Relaxed structures from a DFT study of the gas-phase reaction Hf(CH3)2Cp2 + cyclo[OSiH2OSiH2OSiH2] → Hf(OSiH2OSiH2OSiH2CH3)(CH3)Cp2; second reactant: a molecular model of a siloxane ring of three Si, surface modeled: silica

They can include metastable forms and fragments. Learned potentials proposed many of the starting structures.

A free molecule (12 C, 22 H, 1 Hf, 3 O and 3 Si atoms, singlet), relaxed in ωB97X-D3(BJ):
41
pbc="F F F"
Hf 0.972 -0.445 0.577
C 1.377 -2.628 0.994
H 1.589 -3.168 0.054
H 0.49 -3.101 1.45
H 2.227 -2.816 1.672
C -1.649 1.27 -3.171
H -1.239 0.275 -2.944
H -2.628 1.139 -3.659
H -0.977 1.77 -3.888
Si -1.81 2.302 -1.633
H -2.244 3.679 -1.989
H -0.505 2.408 -0.928
O -2.917 1.7 -0.58
Si -3.821 0.39 -0.229
H -5.207 0.609 -0.699
H -3.78 0.212 1.245
O -3.252 -0.947 -0.967
Si -1.844 -1.794 -0.844
H -1.991 -2.765 0.272
H -1.666 -2.511 -2.13
O -0.619 -0.783 -0.573
C 0.578 -0.688 3.064
H 0.83 -1.632 3.542
C 1.448 0.416 2.894
H 2.481 0.473 3.237
C 0.729 1.438 2.217
H 1.112 2.422 1.947
C -0.58 0.961 1.969
H -1.368 1.498 1.442
C -0.671 -0.356 2.485
H -1.542 -1.008 2.424
C 2.473 -0.796 -1.424
H 2.289 -1.679 -2.035
C 3.331 -0.727 -0.294
H 3.934 -1.544 0.1
C 3.252 0.58 0.235
H 3.797 0.957 1.1
C 2.333 1.321 -0.56
H 2.055 2.365 -0.421
C 1.874 0.471 -1.596
H 1.139 0.732 -2.356
